Relaxed surfaces of LuSc3As4 (Pm-3m)

Miller indices refer to the conventional cell with roughly a = 5.5 Å. A slab's termination, or an adsorbate's site, needn't be the most stable one. Unless it was free, the lattice is the bulk crystal's, which may come from another functional.

A (100) slab (8 As, 2 Lu and 6 Sc atoms), relaxed in RPBE with the first 8 atoms held:
16
Lattice="5.5975 0 0 0 5.5975 0 0 0 23.6363" pbc="T T F"
As 2.799 0 6.284
As 0 2.799 6.284
Lu 0 0 6.425
Sc 2.799 2.799 6.514
As 0 0 9.169
Sc 2.799 0 9.169
Sc 0 2.799 9.169
As 2.799 2.799 9.169
As 2.799 0 11.928
As 0 2.799 11.928
Lu 0 0 12.002
Sc 2.799 2.799 11.98
Sc 2.799 0 14.614
Sc 0 2.799 14.614
As 2.799 2.799 14.792
As 0 0 14.921

A (100) slab (8 As, 2 Lu and 6 Sc atoms), relaxed in RPBE with the first 8 atoms held:
16
Lattice="5.5975 0 0 0 5.5975 0 0 0 23.6363" pbc="T T F"
As 0 0 6.216
As 2.799 2.799 6.336
Sc 2.799 0 6.497
Sc 0 2.799 6.497
Lu 0 0 9.169
As 2.799 0 9.169
As 0 2.799 9.169
Sc 2.799 2.799 9.169
As 2.799 2.799 11.932
As 0 0 11.955
Sc 2.799 0 11.986
Sc 0 2.799 11.986
Sc 2.799 2.799 14.596
Lu 0 0 14.702
As 2.799 0 14.849
As 0 2.799 14.849

A (100) slab with O added as an adsorbate (16 As, 4 Lu, 1 O and 12 Sc atoms), relaxed in RPBE with the first 16 atoms held:
33
Lattice="5.5975 5.5975 0 -5.5975 5.5975 0 0 0 23.6363" pbc="T T F"
As 0 2.799 6.284
As -2.799 5.598 6.284
As 2.799 5.598 6.284
As 0 8.396 6.284
Lu 0 0 6.425
Lu 0 5.598 6.425
Sc -2.799 2.799 6.514
Sc 2.799 2.799 6.514
As 0 0 9.169
As -2.799 2.799 9.169
Sc 0 2.799 9.169
As 2.799 2.799 9.169
Sc -2.799 5.598 9.169
As 0 5.598 9.169
Sc 2.799 5.598 9.169
Sc 0 8.396 9.169
As -2.776 5.637 11.897
As -0.039 8.373 11.897
Sc -2.837 2.837 11.967
As -0.029 2.772 11.973
Sc 2.772 2.826 11.989
Lu -5.57 5.57 12
Lu 0.02 5.577 11.997
As 2.825 5.626 11.973
Sc -2.644 5.75 14.586
Sc -0.153 8.241 14.585
Sc -0.172 2.742 14.694
As -3.053 3.052 14.703
Sc 2.856 5.771 14.695
As 2.702 2.895 14.817
As 0.035 5.562 14.955
As 0.319 10.874 15.004
O -1.047 1.048 15.477

A (100) slab with O added as an adsorbate (16 As, 4 Lu, 1 O and 12 Sc atoms), relaxed in RPBE with the first 16 atoms held:
33
Lattice="5.5975 5.5975 0 -5.5975 5.5975 0 0 0 23.6363" pbc="T T F"
As 0 0 6.216
As 0 5.598 6.216
As -2.799 2.799 6.336
As 2.799 2.799 6.336
Sc 0 2.799 6.497
Sc -2.799 5.598 6.497
Sc 2.799 5.598 6.497
Sc 0 8.396 6.497
Lu 0 0 9.169
Sc -2.799 2.799 9.169
As 0 2.799 9.169
Sc 2.799 2.799 9.169
As -2.799 5.598 9.169
Lu 0 5.598 9.169
As 2.799 5.598 9.169
As 0 8.396 9.169
Sc 0.004 2.805 11.948
As -0.029 5.613 11.943
As -2.782 8.362 11.911
As -0.011 0.021 11.984
As -2.78 2.783 11.969
Sc -2.817 5.575 11.997
Sc 2.774 5.567 11.978
Sc 0.017 8.414 11.978
Sc -2.642 8.292 14.583
As 2.637 5.381 14.701
Lu -0.091 5.765 14.683
Sc 2.871 8.285 14.698
Lu -0.108 0.111 14.772
As 0.246 3.038 14.888
As -2.859 5.54 14.865
As 0.053 8.479 14.91
O -1.104 1.87 15.664

A (100) slab (16 As, 4 Lu and 12 Sc atoms), relaxed in RPBE with the first 16 atoms held:
32
Lattice="5.5975 5.5975 0 -5.5975 5.5975 0 0 0 23.6363" pbc="T T F"
As 0 2.799 6.284
As -2.799 5.598 6.284
As 2.799 5.598 6.284
As 0 8.396 6.284
Lu 0 0 6.425
Lu 0 5.598 6.425
Sc -2.799 2.799 6.514
Sc 2.799 2.799 6.514
As 0 0 9.169
As -2.799 2.799 9.169
Sc 0 2.799 9.169
As 2.799 2.799 9.169
Sc -2.799 5.598 9.169
As 0 5.598 9.169
Sc 2.799 5.598 9.169
Sc 0 8.396 9.169
As 0 2.801 11.928
As -2.8 5.598 11.928
As 2.797 5.598 11.929
As 0 8.398 11.928
Lu -0.003 0.003 12.004
Sc -2.798 2.798 11.979
Lu -0.002 5.6 12.003
Sc -2.798 8.396 11.978
Sc -0.003 2.803 14.612
Sc -2.802 5.601 14.613
Sc 2.795 5.602 14.613
Sc -0.004 8.398 14.613
As -2.803 2.803 14.784
As 2.795 2.802 14.787
As -0.002 5.599 14.925
As 5.597 5.596 14.928
